Relaxed structures: P42/m PdS(101) on F-43m BeSe(110)

1 cell of PdS(101) on 3 of BeSe(110), with [010] along [1-1-2]; the film is strained by −2.1% and −3.3% in the plane and +3.4% along its normal. The learned potential PET-MAD placed the film on the substrate, for up to three pairs of terminations. DFT then relaxed up to 6 Å on each side of the interface, with the rest of the substrate held and the rest of the film rigid, and the same atoms of each slab alone.

The interface (30 Be, 40 Pd, 40 S and 30 Se atoms), relaxed in r2SCAN+rVV10:
140
Lattice="3.6455 5.1555 0 -7.291 5.1555 0 0 0 56" pbc="T T F"
Se 0.002 1.208 7.269
Se -3.643 6.363 7.269
Se 0.002 6.363 7.269
Be -1.821 2.209 7.817
Be -5.466 7.365 7.817
Be -1.821 7.365 7.817
Be 0.003 0.011 9.148
Be -3.643 5.167 9.148
Be 0.003 5.167 9.148
Se -5.467 3.871 9.21
Se -1.821 3.871 9.21
Se 1.824 3.871 9.21
Se 0.001 1.28 11.017
Be -1.821 2.573 11.039
Se -3.645 6.436 11.017
Se 0.001 6.436 11.017
Be -5.467 7.729 11.039
Be -1.821 7.729 11.039
Be 0 0 12.838
Se -5.468 3.867 12.838
Se -1.823 3.867 12.838
Se 1.823 3.867 12.838
Be -3.646 5.155 12.838
Be 0 5.155 12.838
Se 0 1.289 14.661
Be -1.823 2.578 14.661
Be 1.823 2.578 14.661
Se -3.646 6.444 14.661
Se 0 6.444 14.661
Be -1.823 7.733 14.661
Be 0 0 16.484
Se -5.468 3.867 16.484
Se -1.823 3.867 16.484
Se 1.823 3.867 16.484
Be -3.646 5.155 16.484
Be 0 5.155 16.484
Se 0 1.289 18.306
Be -1.823 2.578 18.306
Be 1.823 2.578 18.306
Se -3.646 6.444 18.306
Se 0 6.444 18.306
Be -1.823 7.733 18.306
Se 1.81 3.889 20.047
Be -3.629 5.144 20.133
Be 3.641 5.15 20.096
Be -0.034 5.176 20.146
Se -1.825 3.848 20.151
Se -5.473 3.87 20.167
Be -5.421 7.635 21.745
Se -0.004 1.328 21.907
Se -3.621 6.421 21.944
Be -1.889 2.592 22.027
Se -0.054 6.479 21.992
Be -1.843 7.78 22.056
Se 1.843 3.898 23.342
Be -3.583 10.08 23.379
Be -0.053 5.029 23.674
Se -1.922 3.85 23.863
Be -3.67 5.272 23.887
Se -5.458 3.905 23.992
S -3.795 6.655 25.488
Pd 1.86 3.229 25.614
S 0.365 4.966 25.733
Pd -1.851 7.73 26.267
Pd -1.697 4.217 26.49
S -0.455 0.843 27.35
S -3.817 3.789 27.379
Pd -4.632 5.924 27.569
Pd 0.896 6.122 27.632
S 1.91 2.933 27.877
S -1.441 6.082 27.869
Pd -0.181 2.674 28.796
Pd -3.721 9.363 28.836
S -2.21 1.946 29.637
S -5.441 5.234 29.61
Pd -3.823 3.583 29.807
Pd -1.843 5.983 30.164
S -0.17 4.363 30.386
S -3.399 7.665 30.391
Pd 1.728 5.428 31.219
Pd -5.413 6.893 31.245
S -4.201 3.483 32.143
S -0.178 1.405 32.261
Pd -1.021 3.547 32.386
Pd -2.845 8.703 32.386
S -1.864 5.688 32.511
S 2.159 3.608 32.628
Pd -3.923 5.355 33.525
Pd -0.126 6.821 33.553
S -1.875 2.735 34.385
S -5.944 4.582 34.393
Pd -0.226 1.109 34.614
Pd 1.735 3.472 34.933
S 0.164 5.153 35.152
S -3.906 7.004 35.158
Pd -1.861 4.381 36.019
Pd -2.011 8.072 35.993
S -0.649 0.971 36.917
S -3.917 4.049 37.035
Pd -4.76 6.191 37.16
Pd 0.707 6.191 37.16
S 1.688 3.176 37.285
S -1.58 6.252 37.402
Pd -0.371 2.844 38.299
Pd -3.865 9.465 38.327
S -2.392 2.071 39.167
S -5.614 5.379 39.159
Pd -3.965 3.753 39.388
Pd -2.004 6.116 39.707
S -0.354 4.492 39.933
S -3.575 7.797 39.926
Pd 1.54 5.56 40.767
Pd -5.601 7.025 40.793
S -4.388 3.615 41.691
S -0.365 1.537 41.809
Pd -1.208 3.679 41.934
Pd -3.032 8.835 41.934
S -2.051 5.82 42.059
S 1.972 3.741 42.176
Pd -4.11 5.487 43.073
Pd -0.312 6.953 43.101
S -2.071 2.894 43.926
S -6.146 4.724 43.933
Pd -0.421 1.272 44.165
Pd 1.538 3.603 44.478
S -0.014 5.318 44.736
S -4.107 7.125 44.711
Pd -2.053 4.576 45.545
Pd -2.201 8.179 45.519
S -0.892 1.193 46.469
S -4.143 4.245 46.459
S 1.518 3.355 46.818
Pd 0.477 6.34 46.789
Pd -4.926 6.374 46.762
S -1.83 6.401 47.038
Pd -0.649 3.159 47.645
Pd -3.917 9.654 47.604
S -2.599 2.444 48.696
Pd -4.204 4.026 48.679
S -5.907 5.584 48.773

The strained slab of P42/m PdS(101) alone (40 Pd and 40 S atoms), relaxed in r2SCAN+rVV10:
80
Lattice="3.6455 5.1555 0 -7.291 5.1555 0 0 0 38.4" pbc="T T F"
S -3.691 6.842 7.611
Pd 1.914 3.286 7.679
S 0.274 4.838 7.654
Pd -1.657 4.111 8.727
Pd -1.988 7.894 8.733
S -0.465 0.867 9.323
S -3.804 3.906 9.564
Pd -4.645 6.048 9.634
Pd 0.875 6.088 9.566
S 1.851 3.016 9.888
S -1.392 6.069 9.88
Pd -0.232 2.693 10.793
Pd -3.749 9.402 10.838
S -2.261 1.94 11.622
S -5.481 5.28 11.656
Pd -3.828 3.649 11.887
Pd -1.878 5.989 12.187
S -0.211 4.373 12.42
S -3.436 7.691 12.419
Pd 1.679 5.459 13.26
Pd -5.462 6.924 13.286
S -4.249 3.514 14.184
S -0.226 1.436 14.302
Pd -1.069 3.578 14.427
Pd -2.893 8.734 14.427
S -1.912 5.718 14.552
S 2.111 3.639 14.669
Pd -3.971 5.386 15.566
Pd -0.174 6.852 15.594
S -1.923 2.766 16.426
S -5.992 4.614 16.434
Pd -0.274 1.14 16.655
Pd 1.687 3.503 16.974
S 0.116 5.184 17.193
S -3.954 7.035 17.2
Pd -2.06 8.103 18.034
Pd -1.91 4.412 18.06
S -0.697 1.002 18.958
S -3.965 4.08 19.076
Pd -4.808 6.222 19.201
Pd 0.659 6.222 19.201
S 1.64 3.207 19.326
S -1.628 6.283 19.444
Pd -0.419 2.875 20.34
Pd -3.913 9.496 20.368
S -2.44 2.102 21.208
S -5.662 5.41 21.2
Pd -4.013 3.784 21.43
Pd -2.052 6.147 21.748
S -0.402 4.523 21.974
S -3.623 7.828 21.967
Pd 1.492 5.591 22.808
Pd -5.649 7.056 22.834
S -4.436 3.646 23.732
S -0.413 1.568 23.85
Pd -1.256 3.71 23.975
Pd -3.08 8.866 23.975
S -2.099 5.851 24.1
S 1.924 3.772 24.218
Pd -4.158 5.519 25.114
Pd -0.361 6.984 25.142
S -2.119 2.925 25.967
S -6.194 4.755 25.974
Pd -0.469 1.303 26.206
Pd 1.49 3.634 26.519
S -0.062 5.349 26.777
S -4.155 7.156 26.752
Pd -2.101 4.607 27.586
Pd -2.249 8.21 27.56
S -0.94 1.224 28.51
S -4.191 4.276 28.5
Pd -4.974 6.405 28.803
Pd 0.429 6.371 28.83
S 1.469 3.386 28.859
S -1.878 6.432 29.079
Pd -3.965 9.685 29.645
Pd -0.697 3.189 29.686
S -2.647 2.475 30.737
Pd -4.252 4.057 30.72
S -5.955 5.615 30.814

The interface (30 Be, 40 Pd, 40 S and 30 Se atoms), relaxed in r2SCAN+rVV10:
140
Lattice="3.6455 5.1555 0 -7.291 5.1555 0 0 0 56" pbc="T T F"
Se 0.002 1.208 6.935
Se -3.643 6.363 6.935
Se 0.002 6.363 6.935
Be -1.821 2.209 7.483
Be -5.466 7.365 7.483
Be -1.821 7.365 7.483
Be 0.003 0.011 8.813
Be -3.643 5.167 8.813
Be 0.003 5.167 8.813
Se -5.467 3.871 8.875
Se -1.821 3.871 8.875
Se 1.824 3.871 8.875
Se 0.001 1.28 10.682
Be -1.821 2.573 10.704
Se -3.645 6.436 10.682
Se 0.001 6.436 10.682
Be -5.467 7.729 10.704
Be -1.821 7.729 10.704
Be 0 0 12.504
Se -5.468 3.867 12.504
Se -1.823 3.867 12.504
Se 1.823 3.867 12.504
Be -3.646 5.155 12.504
Be 0 5.155 12.504
Se 0 1.289 14.326
Be -1.823 2.578 14.326
Be 1.823 2.578 14.326
Se -3.646 6.444 14.326
Se 0 6.444 14.326
Be -1.823 7.733 14.326
Be 0 0 16.149
Se -5.468 3.867 16.149
Se -1.823 3.867 16.149
Se 1.823 3.867 16.149
Be -3.646 5.155 16.149
Be 0 5.155 16.149
Se 0 1.289 17.972
Be -1.823 2.578 17.972
Be 1.823 2.578 17.972
Se -3.646 6.444 17.972
Se 0 6.444 17.972
Be -1.823 7.733 17.972
Se -5.461 3.868 19.751
Se -1.813 3.864 19.805
Se 1.834 3.855 19.809
Be -3.632 5.152 19.794
Be 0.017 5.154 19.801
Be 3.643 5.152 19.77
Be -1.816 7.639 21.486
Se 0.017 1.32 21.594
Be -1.801 2.593 21.649
Se -3.634 6.419 21.623
Se 0.03 6.431 21.642
Be -5.42 7.765 21.693
Be -3.782 10.058 23.047
Se -5.493 3.93 23.132
Be 0.025 4.955 23.304
Be -3.541 5.15 23.483
Se -1.823 3.752 23.552
Se 1.829 3.775 23.595
S -1.682 7.667 24.917
S -4.199 5.729 25.298
Pd -0.821 5.13 25.467
Pd -3.813 3.628 26.28
Pd -3.591 7.749 26.27
S -3.316 9.979 26.884
S -0.129 6.609 27.096
Pd 1.931 5.703 27.317
Pd -0.159 3.345 27.558
S -2.242 4.282 27.806
S -5.36 7.508 27.759
Pd -5.425 5.321 28.589
Pd -1.888 6.412 28.641
S 1.967 5.302 29.561
S -1.384 8.43 29.654
Pd -2.714 3.182 29.784
Pd -4.537 8.325 29.782
S -0.413 3.109 29.91
S -3.749 6.183 30.027
Pd -0.035 1.058 30.921
Pd 0.081 5.126 30.949
S 0.457 7.27 31.781
S -3.736 9.205 31.789
Pd -1.626 8.283 32.011
Pd -3.696 5.764 32.329
S -1.588 4.843 32.548
S -5.777 6.778 32.555
Pd -1.641 2.676 33.415
Pd 1.889 3.765 33.389
S -1.614 7.838 34.313
S 2.377 5.783 34.431
Pd -6.26 5.702 34.556
Pd -0.79 5.701 34.556
S -3.96 5.621 34.681
S 0.03 3.565 34.799
Pd -3.587 3.569 35.696
Pd -3.471 7.638 35.724
S 0.004 6.561 36.563
S -3.095 9.781 36.555
Pd 2.113 5.639 36.785
Pd 0.043 3.12 37.103
S -2.038 4.134 37.329
S -5.14 7.355 37.322
Pd -5.193 5.188 38.189
Pd -1.663 6.277 38.163
S 2.125 5.194 39.087
S -1.175 8.295 39.205
Pd -2.521 3.058 39.33
Pd -4.342 8.213 39.33
S -0.221 2.977 39.455
S -3.522 6.077 39.573
Pd 0.152 0.925 40.469
Pd 0.268 4.994 40.498
S 0.644 7.138 41.329
S -3.548 9.073 41.337
Pd -1.439 8.151 41.559
Pd -3.509 5.632 41.877
S -1.401 4.711 42.096
S -5.59 6.646 42.103
Pd 2.076 3.633 42.937
Pd -1.454 2.544 42.963
S -1.464 7.705 43.849
S 2.568 5.646 43.946
Pd -6.085 5.536 44.087
Pd -0.632 5.585 44.122
S -3.783 5.444 44.22
S 0.228 3.445 44.329
Pd -3.364 3.376 45.167
Pd -3.295 7.427 45.306
S -2.989 9.602 46.068
S 0.182 6.418 46.224
Pd 2.262 5.432 46.273
Pd 0.346 2.754 46.541
S -1.671 3.819 46.789
S -4.87 7.139 46.994
Pd -5.161 4.945 47.709
Pd -1.622 5.956 47.708
Pd -3.361 2.926 48.06
S -1.849 7.962 48.87
S -3.268 5.007 49.092

The strained slab of P42/m PdS(101) alone (40 Pd and 40 S atoms), relaxed in r2SCAN+rVV10:
80
Lattice="3.6455 5.1555 0 -7.291 5.1555 0 0 0 38.4" pbc="T T F"
S -1.872 7.932 7.064
S -4.031 5.738 7.306
Pd -1.853 5.839 7.992
Pd -3.909 3.717 8.472
Pd -3.77 7.837 8.467
S -3.288 9.986 9.182
S -0.11 6.665 9.303
Pd 1.973 5.719 9.575
Pd -0.118 3.154 9.908
S -2.161 4.266 9.96
S -5.334 7.416 10.086
Pd -5.354 5.248 10.871
Pd -1.778 6.351 10.941
S 2.027 5.261 11.81
S -1.332 8.372 11.926
Pd -2.672 3.165 12.029
Pd -4.467 8.276 12.056
S -0.385 3.1 12.206
S -3.665 6.126 12.295
Pd 0.031 1.043 13.181
Pd 0.147 5.112 13.209
S 0.523 7.255 14.04
S -3.67 9.191 14.049
Pd -1.56 8.268 14.27
Pd -3.63 5.75 14.588
S -1.522 4.829 14.807
S -5.711 6.764 14.814
Pd 1.955 3.751 15.648
Pd -1.575 2.662 15.674
S -1.548 7.824 16.573
S 2.443 5.769 16.69
Pd -6.194 5.688 16.816
Pd -0.725 5.687 16.816
S -3.894 5.606 16.94
S 0.096 3.551 17.058
Pd -3.521 3.555 17.955
Pd -3.405 7.623 17.983
S 0.07 6.547 18.823
S -3.029 9.767 18.814
Pd 2.179 5.625 19.044
Pd 0.109 3.106 19.362
S -1.972 4.12 19.588
S -5.074 7.34 19.581
Pd -5.127 5.173 20.448
Pd -1.597 6.262 20.422
S 2.191 5.18 21.347
S -1.109 8.28 21.464
Pd -2.455 3.044 21.59
Pd -4.277 8.198 21.59
S -0.155 2.962 21.714
S -3.456 6.062 21.832
Pd 0.218 0.911 22.729
Pd 0.334 4.979 22.757
S 0.71 7.123 23.588
S -3.482 9.059 23.597
Pd -1.373 8.136 23.818
Pd -3.443 5.617 24.136
S -1.335 4.697 24.355
S -5.524 6.631 24.362
Pd -1.388 2.529 25.222
Pd 2.142 3.618 25.196
S -1.398 7.691 26.108
S 2.634 5.631 26.205
Pd -6.019 5.521 26.346
Pd -0.566 5.571 26.381
S -3.717 5.429 26.479
S 0.294 3.431 26.588
Pd -3.298 3.362 27.426
Pd -3.229 7.413 27.565
S -2.923 9.587 28.327
Pd 2.328 5.417 28.532
S 0.248 6.404 28.483
Pd 0.412 2.74 28.8
S -1.605 3.805 29.048
S -4.804 7.125 29.253
Pd -5.095 4.93 29.968
Pd -1.556 5.941 29.968
Pd -3.295 2.912 30.319
S -1.783 7.948 31.129
S -3.202 4.992 31.351
